Relaxed structures from a DFT study of interstitial C near the interface of SiO2 on 4H-SiC(11-20)

They can include metastable forms and reference structures, such as a clean host or a free molecule. Learned potentials proposed many of the starting structures, and made any amorphous part.

A periodic cell (C81H4O57Si106, charge +1, net moment 1 μB), relaxed in r2SCAN:
248
Lattice="10.6618 0 0 0 10.0772 0 0.455 0.5969 26.1351" pbc="T T T"
C 8.097 2.118 0.519
Si 2.8 0.16 0.614
C 2.818 2.083 0.587
C 6.413 9.524 0.614
Si 8.113 0.217 0.706
Si 4.564 5.197 0.719
C 4.548 7.084 0.663
C 10.045 7.227 0.734
Si 6.339 7.629 0.659
C 1.081 9.518 0.749
Si 1.015 2.639 0.774
Si 6.325 2.729 0.768
C 0.928 4.535 0.771
C 6.329 4.601 0.81
Si 9.915 5.358 0.774
Si 1.17 7.674 0.881
Si 9.016 2.735 2.129
Si 0.122 0.177 2.216
Si 5.443 0.156 2.157
Si 3.694 2.674 2.182
C 3.68 4.558 2.239
C 7.267 7.113 2.217
Si 3.715 7.719 2.248
Si 9.042 7.777 2.225
C 3.67 9.622 2.19
C 9.01 9.664 2.221
C 5.457 2.043 2.258
C 0.114 2.061 2.265
C 9.022 4.625 2.261
Si 1.907 5.168 2.28
Si 7.244 5.229 2.3
C 1.978 7.039 2.366
Si 2.797 0.173 3.738
Si 8.124 0.201 3.749
C 2.79 2.065 3.737
C 8.13 2.093 3.716
C 6.354 9.621 3.72
Si 1.009 2.686 3.79
Si 6.348 2.688 3.777
C 1.013 4.567 3.813
C 6.346 4.578 3.809
Si 4.575 5.205 3.776
Si 9.907 5.218 3.796
C 4.608 7.104 3.774
C 9.912 7.12 3.778
Si 1.032 7.725 3.815
Si 6.376 7.737 3.758
C 1.024 9.614 3.757
Si 0.131 0.173 5.297
Si 5.462 0.172 5.275
C 0.125 2.064 5.322
C 5.461 2.065 5.313
Si 3.683 2.689 5.283
Si 9.015 2.699 5.282
C 3.685 4.579 5.315
C 9.016 4.585 5.326
Si 1.911 5.208 5.329
Si 7.24 5.214 5.327
C 1.92 7.104 5.344
C 7.25 7.109 5.308
Si 3.697 7.729 5.303
Si 9.021 7.739 5.306
C 3.687 9.618 5.284
C 9.011 9.63 5.293
Si 2.798 0.173 6.82
Si 8.126 0.178 6.828
C 2.794 2.067 6.828
C 8.125 2.072 6.833
Si 6.348 2.692 6.846
Si 4.578 5.212 6.846
C 4.583 7.106 6.845
C 9.912 7.111 6.848
Si 6.356 7.733 6.837
C 1.02 9.62 6.841
C 6.351 9.621 6.826
Si 1.017 2.691 6.852
C 1.021 4.579 6.866
C 6.352 4.581 6.864
Si 9.909 5.214 6.851
Si 1.027 7.732 6.859
C 5.459 2.069 8.391
C 10.787 2.069 8.4
Si 3.682 2.692 8.361
Si 9.013 2.694 8.373
C 3.69 4.581 8.389
C 9.019 4.582 8.389
Si 1.915 5.211 8.392
Si 7.244 5.213 8.389
C 1.917 7.106 8.398
C 7.246 7.108 8.383
Si 3.693 7.73 8.374
Si 9.02 7.735 8.373
C 3.686 9.617 8.361
C 9.014 9.623 8.374
Si 5.461 10.251 8.364
Si 10.79 10.253 8.374
C 2.79 2.067 9.894
C 8.12 2.07 9.922
Si 1.015 2.691 9.936
Si 6.345 2.692 9.929
C 1.027 4.579 9.938
C 6.359 4.581 9.936
Si 4.585 5.211 9.921
Si 9.914 5.212 9.911
C 4.587 7.103 9.916
C 9.915 7.107 9.916
Si 1.029 7.734 9.92
Si 6.358 7.734 9.911
C 1.016 9.624 9.919
C 6.349 9.623 9.912
Si 2.795 10.249 9.886
Si 8.123 10.253 9.903
Si 3.675 2.692 11.417
Si 3.704 7.723 11.446
Si 9.028 7.741 11.432
C 3.685 9.609 11.416
C 9.011 9.625 11.447
Si 5.454 10.256 11.445
Si 10.784 10.256 11.45
C 5.451 2.073 11.485
C 10.769 2.075 11.504
Si 9.003 2.693 11.452
C 3.703 4.577 11.469
C 9.028 4.581 11.455
Si 1.932 5.205 11.46
Si 7.25 5.214 11.462
C 1.929 7.1 11.46
C 7.255 7.11 11.461
C 2.736 2.041 12.888
Si 2.77 10.248 12.932
C 8.091 2.06 13.003
Si 1.016 2.707 13.044
Si 6.33 2.701 13.038
C 1.069 4.6 13.032
C 6.378 4.59 13.031
Si 4.592 5.188 13.021
Si 9.944 5.225 12.952
C 4.593 7.083 12.996
C 9.94 7.111 12.977
Si 1.065 7.739 12.98
Si 6.359 7.75 12.979
C 1.01 9.611 12.984
C 6.341 9.636 12.986
Si 8.109 10.24 12.978
C 3.778 9.569 14.303
Si 3.572 2.59 14.404
Si 8.998 7.735 14.44
Si 8.985 2.713 14.454
C 9.043 4.625 14.495
Si 2.013 5.249 14.548
Si 7.268 5.295 14.522
Si 3.746 7.761 14.531
C 9.033 9.566 14.48
Si 10.767 10.185 14.51
C 5.355 2.047 14.564
C 10.737 2.009 14.603
C 3.732 4.483 14.584
C 1.988 7.134 14.564
C 7.271 7.158 14.554
Si 5.46 10.238 14.558
H 8.522 9.929 15.38
H 2.83 2.122 15.585
O 1.009 4.97 15.818
O 10.015 6.984 15.792
O 4.706 7.342 15.823
O 0.719 9.349 15.819
O 6.204 9.484 15.826
O 5.457 2.678 15.889
O 6.399 5.009 15.875
Si 10.075 5.213 15.903
O 8.451 2.338 15.976
O 0.339 2.409 16.013
Si 4.961 4.262 16.017
Si 0.982 7.756 15.982
Si 6.27 7.843 16.012
Si 9.684 2.767 16.97
O 3.302 10.055 17.023
O 9.624 4.41 17.231
C 2.651 0.807 17.429
O 4.301 4.57 17.442
O 6.958 7.465 17.433
O 1.373 7.317 17.458
O 9.681 2.033 18.363
Si 7.1 8.085 18.947
Si 4.474 4.278 19.023
Si 1.593 7.738 19.022
O 8.517 8.882 18.994
O 3.158 8.101 19.139
O 5.745 8.953 19.102
O 0.515 8.908 19.317
O 3.922 2.818 19.362
O 6.042 4.345 19.382
O 3.776 10.431 19.809
Si 9.267 2.099 19.93
O 3.647 5.355 19.876
Si 4.326 8.95 19.873
O 1.321 6.507 20.031
Si 9.744 9.202 20.027
O 7.714 2.463 20.082
O 7.154 7.064 20.186
Si 3.262 1.742 20.349
O 1.659 1.9 20.31
O 9.602 0.648 20.501
Si 6.837 3.691 20.638
O 10.127 3.177 20.757
Si 2.416 5.655 20.885
O 7.741 4.836 21.312
Si 0.938 2.907 21.35
O 1.719 4.317 21.419
O 9.676 8.371 21.394
O 4.534 8.477 21.389
Si 7.168 6.307 21.624
O 5.794 3.221 21.748
O 3.649 1.858 21.906
O 3.013 6.474 22.146
O 5.658 6.265 22.216
Si 4.402 7.26 22.441
Si 4.991 2.219 22.709
O 0.95 2.236 22.827
O 8.1 6.967 22.763
Si 8.961 8.332 22.84
O 5.874 0.911 22.986
O 7.96 9.557 23.135
Si 7.172 0.654 23.923
O 8.058 2.02 23.92
O 4.433 7.874 23.926
O 10.125 8.276 23.966
O 4.588 2.933 24.082
O 10.032 3.769 24.059
Si 0.839 3.106 24.185
O 2.221 3.977 24.329
O 7.582 4.559 24.431
Si 8.629 3.297 24.743
Si 3.633 3.671 25.135
Si 3.964 8.35 25.387
Si 10.299 8.982 25.404
O 6.463 10.47 25.383
O 4.29 5.112 25.538
Si 7.76 5.795 25.499
O 7.441 7.421 25.462
O 0.966 9.956 25.521
O 3.869 9.99 25.475
O 9.144 10.117 25.518
O 0.741 2.444 25.66
H 6.012 2.879 25.745
O 9.37 5.656 25.674
O 2.473 7.743 25.7
H 1.911 5.527 26.035

A periodic cell (C81H4O57Si106, charge +2), relaxed in r2SCAN:
248
Lattice="10.6618 0 0 0 10.0772 0 0.455 0.5969 26.1351" pbc="T T T"
C 8.109 2.111 0.522
Si 2.822 0.161 0.648
C 2.834 2.081 0.585
C 6.433 9.512 0.629
Si 8.132 0.206 0.724
Si 4.578 5.186 0.729
C 4.561 7.076 0.655
C 10.064 7.224 0.74
Si 6.356 7.617 0.664
Si 1.031 2.633 0.79
Si 6.335 2.718 0.783
C 0.945 4.527 0.783
C 6.343 4.591 0.824
Si 9.932 5.349 0.794
C 1.111 9.517 0.789
Si 1.187 7.668 0.917
Si 5.464 0.138 2.182
Si 3.711 2.661 2.199
Si 9.033 2.722 2.15
C 3.697 4.543 2.244
C 7.282 7.096 2.219
Si 9.058 7.762 2.244
C 3.694 9.607 2.208
C 9.03 9.649 2.232
Si 0.142 0.163 2.251
C 0.131 2.046 2.272
C 5.474 2.025 2.265
C 9.04 4.611 2.272
Si 1.924 5.151 2.303
Si 7.261 5.212 2.32
Si 3.734 7.703 2.264
C 1.998 7.02 2.384
C 2.809 2.042 3.746
C 8.149 2.07 3.727
C 6.376 9.597 3.734
Si 2.817 0.149 3.765
Si 8.144 0.177 3.771
Si 1.028 2.663 3.81
Si 6.367 2.664 3.795
C 1.031 4.543 3.827
C 6.364 4.553 3.82
Si 4.593 5.181 3.792
Si 9.925 5.195 3.817
C 4.628 7.08 3.78
C 9.93 7.097 3.788
Si 1.051 7.701 3.84
Si 6.395 7.713 3.774
C 1.044 9.591 3.781
Si 0.151 0.142 5.326
Si 5.482 0.141 5.298
C 0.146 2.033 5.337
C 5.482 2.033 5.324
Si 3.703 2.657 5.303
Si 9.035 2.668 5.304
C 3.704 4.547 5.324
C 9.036 4.554 5.339
Si 7.26 5.182 5.346
C 7.271 7.078 5.315
Si 3.717 7.698 5.319
Si 9.04 7.708 5.327
C 3.707 9.586 5.303
C 9.032 9.599 5.309
Si 1.93 5.177 5.35
C 1.939 7.072 5.359
C 2.815 2.027 6.842
C 8.146 2.033 6.848
C 4.604 7.066 6.85
C 6.371 9.581 6.842
Si 2.818 10.211 6.848
Si 1.038 2.652 6.875
Si 6.369 2.653 6.865
C 1.041 4.54 6.882
C 6.372 4.542 6.876
Si 4.598 5.171 6.861
Si 9.929 5.176 6.872
C 9.932 7.072 6.863
Si 1.047 7.693 6.881
Si 6.378 7.694 6.852
C 1.04 9.581 6.865
Si 8.147 10.216 6.852
C 0.147 2.023 8.42
C 5.481 2.021 8.405
Si 3.703 2.643 8.383
Si 9.035 2.648 8.396
C 3.71 4.531 8.398
C 9.042 4.536 8.405
Si 1.936 5.165 8.413
Si 7.267 5.167 8.405
C 1.939 7.061 8.412
C 7.271 7.061 8.391
Si 3.715 7.683 8.383
Si 9.044 7.688 8.398
C 3.706 9.57 8.388
C 9.035 9.576 8.394
Si 0.149 10.207 8.405
Si 5.482 10.204 8.387
C 2.81 2.007 9.915
C 8.143 2.015 9.94
Si 6.368 2.638 9.945
C 6.382 4.527 9.949
Si 4.606 5.154 9.928
Si 9.938 5.159 9.933
C 4.613 7.047 9.909
C 9.943 7.054 9.936
Si 1.052 7.68 9.941
Si 6.387 7.679 9.922
C 6.368 9.567 9.931
Si 2.813 10.193 9.925
Si 8.145 10.198 9.93
Si 1.036 2.639 9.961
C 1.05 4.525 9.957
C 1.034 9.571 9.952
Si 3.692 2.621 11.439
Si 3.726 7.657 11.43
C 5.469 2.01 11.494
C 10.795 2.02 11.534
Si 9.027 2.634 11.474
C 3.718 4.503 11.467
C 9.058 4.521 11.475
Si 1.952 5.149 11.484
Si 7.282 5.151 11.474
C 1.951 7.044 11.476
C 7.304 7.047 11.459
Si 9.072 7.678 11.47
C 3.701 9.545 11.469
C 9.03 9.564 11.475
Si 5.467 10.195 11.463
Si 10.803 10.199 11.492
C 2.756 1.965 12.924
C 4.679 6.971 12.904
C 8.112 1.983 13.019
Si 6.358 2.624 13.042
C 6.406 4.509 13.043
Si 4.625 5.095 12.992
Si 9.971 5.164 12.984
C 9.971 7.047 13.03
Si 1.089 7.675 13.014
Si 6.411 7.68 12.961
C 1.021 9.549 13.041
C 6.332 9.567 13.005
Si 2.786 10.165 12.995
Si 8.112 10.163 13.004
Si 1.042 2.652 13.078
C 1.1 4.55 13.068
Si 3.59 2.52 14.433
Si 3.883 7.608 14.385
Si 9 2.654 14.463
C 9.064 4.537 14.51
Si 7.312 5.237 14.516
C 2.104 7.119 14.536
C 7.28 7.1 14.535
C 3.744 9.449 14.488
C 9.011 9.49 14.501
Si 10.727 10.123 14.548
C 10.751 1.947 14.628
C 5.377 1.971 14.566
C 3.75 4.426 14.574
Si 2.014 5.24 14.595
Si 9.043 7.636 14.551
Si 5.468 10.161 14.577
H 8.508 9.87 15.398
H 2.906 2.027 15.648
O 4.755 7.194 15.755
O 3.072 9.406 15.823
O 5.514 2.632 15.881
Si 5.023 4.213 15.928
O 0.999 4.986 15.857
O 6.459 4.959 15.899
Si 10.046 5.243 15.93
O 9.722 6.852 15.895
Si 1.838 8.297 15.937
O 0.574 9.313 15.913
O 6.202 9.417 15.858
O 8.474 2.272 16.002
Si 6.285 7.773 15.969
O 0.376 2.324 16.058
Si 9.712 2.74 16.951
O 9.654 4.353 17.261
O 4.321 4.546 17.351
O 1.819 7.453 17.38
O 6.835 7.505 17.499
O 9.685 2.006 18.399
O 1.234 10.029 18.407
Si 2.546 7.132 18.74
Si 4.29 4.393 18.911
O 3.865 7.995 18.891
Si 7.132 8.221 18.902
O 8.599 8.976 18.888
C 0.355 9.936 19.083
O 3.096 5.549 19.329
O 6.023 9.349 19.285
O 3.789 2.987 19.44
O 3.624 10.47 19.62
O 7.543 2.992 19.66
O 5.634 4.802 19.665
Si 9.012 2.391 19.824
Si 4.519 9.151 19.829
O 1.549 7.104 20.054
Si 9.376 9.607 20.126
O 7.26 7.246 20.171
Si 3.201 1.772 20.321
O 1.59 2.007 20.305
O 8.896 0.96 20.586
Si 6.656 3.95 20.614
O 10.004 3.283 20.719
Si 2.269 5.869 20.872
Si 0.823 3.048 21.302
O 1.512 4.54 21.254
O 7.668 4.967 21.313
O 4.449 8.656 21.356
O 9.819 8.763 21.38
Si 7.293 6.494 21.606
O 5.82 3.169 21.708
O 3.687 1.774 21.841
O 3.265 6.383 21.988
O 5.832 6.588 22.27
Si 4.473 7.426 22.413
O 8.409 7.043 22.615
Si 5.002 2.19 22.695
O 0.959 2.396 22.759
Si 9.1 8.472 22.853
O 5.897 0.9 22.99
O 7.978 9.572 23.147
O 8.072 2.04 23.916
O 4.328 7.958 23.895
O 10.265 8.382 23.944
Si 7.192 0.675 23.955
O 4.557 2.934 24.028
O 10.029 3.796 24.053
Si 0.849 3.177 24.194
O 2.244 4.024 24.307
O 7.595 4.578 24.428
Si 8.636 3.312 24.768
Si 3.649 3.673 25.14
O 7.451 7.413 25.443
Si 3.955 8.369 25.415
Si 10.345 9.01 25.443
O 6.48 10.474 25.396
O 4.324 5.106 25.527
Si 7.773 5.79 25.527
O 3.882 10.005 25.493
O 9.155 10.113 25.517
O 0.767 2.469 25.637
O 0.991 9.994 25.564
H 6.022 2.887 25.747
O 9.385 5.654 25.688
O 2.471 7.752 25.714
H 1.935 5.525 26.055

A periodic cell (C81H4O57Si106, charge +2), relaxed in r2SCAN:
248
Lattice="10.6618 0 0 0 10.0772 0 0.455 0.5969 26.1351" pbc="T T T"
C 8.094 2.119 0.517
Si 2.799 0.169 0.611
C 2.816 2.087 0.587
C 6.41 9.525 0.61
Si 8.112 0.221 0.703
Si 4.561 5.199 0.713
C 4.545 7.087 0.662
C 10.042 7.228 0.735
Si 6.336 7.63 0.655
C 1.078 9.522 0.746
Si 1.012 2.642 0.77
Si 6.322 2.732 0.762
C 0.925 4.538 0.771
C 6.326 4.603 0.807
Si 9.911 5.358 0.771
Si 1.166 7.671 0.882
Si 9.012 2.736 2.124
Si 0.118 0.18 2.22
Si 5.443 0.16 2.152
Si 3.691 2.678 2.179
C 3.678 4.561 2.238
C 7.263 7.114 2.218
Si 3.713 7.721 2.245
Si 9.038 7.777 2.225
C 3.667 9.624 2.191
C 9.007 9.664 2.221
C 5.455 2.046 2.256
C 0.113 2.062 2.264
C 9.02 4.626 2.26
Si 1.904 5.17 2.278
Si 7.241 5.23 2.296
C 1.976 7.041 2.369
Si 2.795 0.177 3.737
Si 8.123 0.204 3.748
C 2.789 2.067 3.738
C 8.129 2.095 3.716
C 6.351 9.622 3.72
Si 1.007 2.689 3.788
Si 6.346 2.691 3.774
C 1.011 4.569 3.813
C 6.344 4.579 3.808
Si 4.572 5.207 3.773
Si 9.903 5.219 3.794
C 4.605 7.106 3.775
C 9.909 7.121 3.779
Si 1.029 7.726 3.816
Si 6.373 7.739 3.756
C 1.022 9.615 3.759
Si 0.129 0.177 5.298
Si 5.462 0.176 5.274
C 0.124 2.066 5.324
C 5.461 2.067 5.314
Si 3.682 2.692 5.281
Si 9.012 2.701 5.281
C 3.684 4.581 5.316
C 9.014 4.587 5.327
Si 1.909 5.21 5.327
Si 7.238 5.215 5.325
C 1.918 7.105 5.346
C 7.248 7.111 5.309
Si 3.695 7.731 5.302
Si 9.018 7.74 5.306
C 3.687 9.619 5.289
C 9.01 9.631 5.295
Si 2.793 0.178 6.82
Si 8.126 0.181 6.829
C 2.793 2.07 6.83
C 8.124 2.074 6.835
Si 6.348 2.695 6.844
Si 4.577 5.213 6.845
Si 9.907 5.216 6.85
C 4.581 7.107 6.846
Si 6.355 7.735 6.837
C 1.019 9.622 6.845
C 6.35 9.622 6.827
Si 1.015 2.695 6.851
C 1.02 4.582 6.868
C 6.351 4.583 6.865
C 9.91 7.113 6.85
Si 1.025 7.734 6.859
C 5.459 2.071 8.394
C 10.787 2.071 8.403
Si 3.682 2.696 8.359
Si 9.012 2.697 8.373
C 3.689 4.582 8.392
C 9.019 4.584 8.391
Si 1.913 5.212 8.391
Si 7.244 5.214 8.387
C 1.916 7.108 8.4
C 7.246 7.11 8.385
Si 3.691 7.729 8.373
Si 9.02 7.737 8.374
C 3.688 9.617 8.37
C 9.014 9.625 8.376
Si 5.462 10.256 8.363
Si 10.788 10.257 8.373
C 2.788 2.07 9.897
C 8.12 2.072 9.925
Si 1.012 2.696 9.936
Si 6.347 2.695 9.927
C 1.026 4.582 9.94
C 6.359 4.582 9.938
Si 4.586 5.211 9.919
Si 9.912 5.214 9.911
C 4.588 7.103 9.916
C 9.915 7.11 9.919
Si 1.028 7.735 9.92
Si 6.359 7.734 9.911
C 1.013 9.627 9.923
C 6.352 9.624 9.912
Si 2.784 10.26 9.884
Si 8.125 10.257 9.904
Si 3.677 2.695 11.415
Si 3.704 7.715 11.443
Si 9.031 7.741 11.435
C 3.7 9.602 11.416
Si 5.462 10.262 11.441
C 5.451 2.076 11.488
C 10.769 2.077 11.509
Si 9.003 2.697 11.454
C 3.702 4.58 11.471
C 9.029 4.584 11.459
Si 1.929 5.206 11.461
Si 7.251 5.213 11.462
C 1.93 7.101 11.463
C 7.257 7.11 11.462
C 9.008 9.625 11.453
Si 10.781 10.261 11.452
C 2.737 2.046 12.89
Si 2.751 10.264 12.921
C 8.093 2.064 13.009
Si 1.01 2.711 13.049
Si 6.332 2.702 13.038
C 1.07 4.602 13.035
C 6.379 4.591 13.035
Si 4.591 5.177 13.025
Si 9.944 5.227 12.957
C 4.599 7.085 12.989
C 9.942 7.114 12.982
Si 1.066 7.738 12.982
Si 6.368 7.744 12.983
C 1.009 9.612 12.988
C 6.342 9.631 12.978
Si 8.119 10.248 12.989
C 3.826 9.539 14.222
Si 3.568 2.596 14.41
Si 9.003 7.734 14.448
Si 8.987 2.717 14.463
C 9.044 4.628 14.501
Si 7.271 5.295 14.528
Si 3.749 7.733 14.538
C 9.035 9.567 14.489
Si 10.768 10.19 14.52
C 10.741 2.012 14.611
C 5.352 2.051 14.571
C 3.733 4.483 14.589
Si 2.01 5.247 14.554
C 1.989 7.137 14.57
C 7.273 7.159 14.556
Si 5.486 10.246 14.569
H 8.532 9.931 15.393
H 2.826 2.115 15.585
O 1.008 4.973 15.821
O 10.016 6.988 15.793
O 4.71 7.346 15.825
O 0.732 9.351 15.818
O 6.207 9.482 15.827
O 5.462 2.678 15.888
O 6.397 5.013 15.878
Si 10.073 5.213 15.913
O 8.453 2.337 15.98
O 0.34 2.411 16.018
Si 4.962 4.264 16.03
Si 0.979 7.756 15.995
Si 6.281 7.837 16.022
O 3.384 10.025 16.924
Si 9.683 2.764 16.983
O 9.622 4.408 17.237
C 2.716 0.733 17.394
O 4.297 4.573 17.446
O 6.968 7.461 17.435
O 1.37 7.31 17.463
O 9.681 2.026 18.37
Si 4.471 4.278 19.032
Si 1.591 7.735 19.032
Si 7.104 8.081 18.957
O 8.517 8.883 18.995
O 3.156 8.101 19.127
O 5.742 8.94 19.095
O 0.512 8.905 19.316
O 3.908 2.82 19.354
O 6.041 4.338 19.379
O 3.777 10.431 19.774
Si 9.265 2.095 19.94
O 3.65 5.361 19.881
Si 4.323 8.948 19.867
O 1.321 6.504 20.039
Si 9.744 9.199 20.032
O 7.712 2.458 20.085
O 7.16 7.059 20.191
Si 3.258 1.734 20.338
O 1.655 1.89 20.305
O 9.601 0.644 20.509
Si 6.833 3.687 20.64
O 10.128 3.175 20.76
Si 2.416 5.651 20.892
Si 0.941 2.9 21.349
O 7.735 4.83 21.318
O 1.726 4.307 21.417
O 9.675 8.363 21.394
O 4.521 8.482 21.386
Si 7.168 6.303 21.63
O 5.781 3.216 21.743
O 3.648 1.834 21.895
O 5.657 6.272 22.218
O 3.011 6.472 22.153
Si 4.398 7.264 22.44
Si 4.984 2.209 22.702
O 0.952 2.232 22.828
O 8.102 6.959 22.771
Si 8.962 8.326 22.841
O 5.873 0.905 22.984
O 7.962 9.552 23.138
Si 7.171 0.651 23.917
O 8.056 2.018 23.918
O 4.431 7.881 23.925
O 10.128 8.274 23.967
O 4.578 2.923 24.076
O 10.03 3.769 24.056
Si 0.837 3.106 24.181
O 2.216 3.981 24.331
O 7.577 4.558 24.43
Si 8.626 3.297 24.735
Si 3.631 3.672 25.127
Si 3.961 8.354 25.383
Si 10.294 8.979 25.402
O 6.464 10.471 25.382
O 4.289 5.112 25.535
Si 7.758 5.797 25.493
O 7.441 7.423 25.462
O 0.964 9.96 25.531
O 3.866 9.995 25.477
O 9.148 10.119 25.52
O 0.739 2.444 25.659
H 6.007 2.878 25.742
O 9.367 5.658 25.672
O 2.469 7.749 25.702
H 1.908 5.528 26.034

A periodic cell (C81H4O57Si106, charge +2), relaxed in r2SCAN:
248
Lattice="10.6618 0 0 0 10.0772 0 0.455 0.5969 26.1351" pbc="T T T"
C 8.083 2.12 0.51
Si 2.794 0.162 0.612
C 2.808 2.091 0.573
C 6.403 9.528 0.625
Si 8.104 0.219 0.711
Si 4.56 5.204 0.723
C 4.542 7.089 0.665
C 10.034 7.232 0.727
Si 6.333 7.632 0.664
C 1.073 9.524 0.747
Si 1.006 2.644 0.774
Si 6.31 2.736 0.768
C 0.92 4.539 0.771
C 6.323 4.606 0.814
Si 9.905 5.362 0.775
Si 1.16 7.677 0.883
Si 9.008 2.739 2.131
Si 0.117 0.178 2.223
Si 5.438 0.158 2.168
Si 3.687 2.679 2.184
C 3.673 4.561 2.236
C 7.261 7.116 2.218
Si 9.036 7.779 2.229
C 3.663 9.627 2.189
C 9.005 9.667 2.222
C 5.449 2.046 2.255
C 0.107 2.062 2.258
C 9.017 4.629 2.26
Si 1.9 5.173 2.285
Si 7.239 5.233 2.305
Si 3.709 7.723 2.253
C 1.971 7.043 2.365
Si 2.794 0.176 3.746
C 2.786 2.067 3.737
C 8.127 2.095 3.715
C 6.351 9.623 3.725
Si 8.122 0.203 3.757
Si 1.005 2.688 3.792
Si 6.344 2.691 3.78
C 1.01 4.569 3.815
C 6.342 4.58 3.811
Si 4.571 5.208 3.779
Si 9.903 5.221 3.799
C 4.605 7.107 3.773
C 9.909 7.122 3.776
Si 1.03 7.727 3.822
Si 6.373 7.74 3.764
C 1.022 9.617 3.761
Si 0.132 0.175 5.309
Si 5.463 0.173 5.287
C 0.126 2.065 5.325
C 5.461 2.066 5.315
Si 3.683 2.69 5.289
Si 9.015 2.7 5.288
C 3.685 4.579 5.316
C 9.016 4.586 5.328
Si 1.911 5.21 5.334
Si 7.241 5.216 5.33
C 1.921 7.105 5.345
C 7.252 7.11 5.305
Si 3.698 7.731 5.309
Si 9.023 7.741 5.313
C 3.687 9.619 5.29
C 9.013 9.631 5.296
Si 2.802 0.173 6.837
Si 8.131 0.178 6.841
C 2.798 2.066 6.834
C 8.129 2.071 6.837
Si 4.582 5.212 6.848
C 4.589 7.105 6.84
C 9.918 7.111 6.849
Si 6.363 7.733 6.841
C 6.356 9.62 6.832
Si 1.021 2.692 6.86
Si 6.352 2.692 6.851
C 1.026 4.579 6.872
C 6.356 4.58 6.865
Si 9.914 5.216 6.856
Si 1.033 7.733 6.869
C 1.025 9.621 6.85
C 5.466 2.065 8.395
C 10.796 2.069 8.409
Si 3.689 2.69 8.371
Si 9.022 2.695 8.38
C 3.698 4.577 8.389
C 9.029 4.581 8.393
Si 1.924 5.213 8.401
Si 7.255 5.214 8.389
C 1.928 7.107 8.402
C 7.26 7.107 8.376
Si 3.704 7.729 8.376
Si 9.034 7.734 8.386
C 3.694 9.616 8.377
C 9.024 9.622 8.381
Si 5.469 10.249 8.379
Si 10.8 10.253 8.394
C 2.799 2.059 9.906
C 8.133 2.067 9.928
Si 1.026 2.695 9.948
Si 6.358 2.691 9.931
C 1.043 4.58 9.948
C 6.372 4.576 9.934
Si 4.597 5.208 9.918
Si 9.931 5.214 9.919
C 4.605 7.1 9.902
C 9.937 7.107 9.92
Si 1.046 7.733 9.938
Si 6.38 7.73 9.91
C 1.028 9.624 9.937
C 6.361 9.619 9.921
Si 2.805 10.244 9.919
Si 8.138 10.249 9.921
Si 3.683 2.683 11.428
C 7.3 7.103 11.436
Si 3.722 7.715 11.431
C 5.459 2.064 11.486
C 10.791 2.083 11.524
Si 9.019 2.696 11.459
C 3.714 4.563 11.459
C 9.053 4.58 11.459
Si 1.948 5.215 11.479
Si 7.277 5.209 11.455
C 1.949 7.107 11.473
Si 9.072 7.736 11.459
C 3.698 9.604 11.46
C 9.028 9.623 11.459
Si 5.463 10.249 11.46
Si 10.804 10.26 11.483
C 2.758 2.032 12.92
C 4.669 7.039 12.907
Si 6.41 7.734 12.945
C 8.101 2.043 13.004
Si 6.349 2.688 13.025
C 6.398 4.564 13.018
Si 4.62 5.162 12.992
Si 9.975 5.235 12.97
C 9.981 7.116 13.006
Si 1.1 7.748 13.029
C 1.025 9.623 13.025
C 6.334 9.626 12.995
Si 2.794 10.231 12.995
Si 8.113 10.223 12.994
Si 1.037 2.732 13.069
C 1.106 4.628 13.061
Si 3.578 2.599 14.437
Si 8.993 2.733 14.445
Si 3.895 7.674 14.418
C 9.069 4.61 14.483
Si 7.322 5.293 14.485
C 7.298 7.149 14.48
Si 9.054 7.702 14.528
C 3.756 9.529 14.496
C 9.016 9.558 14.48
Si 10.726 10.219 14.527
C 5.379 2.025 14.601
C 10.74 2.037 14.603
C 3.749 4.497 14.576
Si 2.015 5.333 14.612
C 2.105 7.222 14.577
Si 5.505 10.2 14.599
H 8.524 9.931 15.386
H 2.89 2.095 15.643
O 4.801 7.245 15.749
O 3.108 9.514 15.817
O 5.498 2.695 15.88
O 6.47 4.988 15.851
O 0.993 5.058 15.85
Si 10.044 5.321 15.92
O 9.744 6.932 15.856
O 6.242 9.431 15.859
O 0.598 9.488 15.89
O 8.456 2.348 15.969
O 0.347 2.432 16.014
Si 5.01 4.303 15.953
Si 6.354 7.778 15.957
Si 1.833 8.447 16.001
Si 9.684 2.82 16.942
O 9.619 4.437 17.23
O 4.342 4.655 17.369
O 7.097 7.364 17.351
O 1.774 7.764 17.466
O 9.679 2.094 18.362
Si 4.474 4.487 18.944
Si 7.105 7.903 18.884
Si 1.574 8.135 19.022
O 5.559 8.367 19.002
O 8.287 9.009 19.05
O 10.957 9.1 19.227
O 3.87 3.033 19.34
O 6 4.525 19.424
O 2.941 8.877 19.489
C 2.069 1.337 19.593
O 3.604 5.597 19.702
O 4.84 0.57 19.781
Si 9.132 2.188 19.872
O 7.582 2.546 19.949
Si 4.482 9.065 19.935
O 1.357 6.825 19.96
Si 9.557 9.317 20.018
O 1.172 1.924 20.122
O 7.369 6.923 20.139
Si 3.838 1.712 20.212
O 9.434 0.766 20.532
Si 6.743 3.733 20.627
O 9.934 3.325 20.74
Si 2.399 5.871 20.738
O 1.657 4.461 21.112
Si 0.734 3.193 21.34
O 9.618 8.477 21.381
O 7.652 4.75 21.458
O 4.592 8.62 21.469
O 5.624 3.126 21.6
Si 7.207 6.291 21.623
O 3.591 1.751 21.804
O 5.666 6.343 22.132
O 3.032 6.546 22.06
Si 4.419 7.328 22.428
Si 4.91 2.178 22.698
O 0.971 2.426 22.715
O 8.137 6.958 22.755
Si 8.939 8.361 22.842
O 5.828 0.918 23.011
O 7.895 9.546 23.157
Si 7.139 0.662 23.944
O 8.023 2.03 23.904
O 4.425 7.851 23.94
O 10.119 8.315 23.948
O 4.489 2.954 24.014
O 9.997 3.766 24.022
Si 0.827 3.176 24.181
O 2.199 4.048 24.312
O 7.562 4.568 24.433
Si 8.597 3.299 24.745
Si 3.607 3.701 25.136
Si 3.954 8.349 25.397
Si 10.286 8.994 25.403
O 6.441 10.495 25.404
O 4.297 5.121 25.527
Si 7.755 5.801 25.507
O 7.439 7.426 25.462
O 0.951 9.973 25.522
O 3.856 9.991 25.466
O 9.126 10.127 25.512
O 0.746 2.465 25.624
H 5.988 2.903 25.737
O 9.367 5.648 25.668
O 2.459 7.748 25.698
H 1.904 5.542 26.042
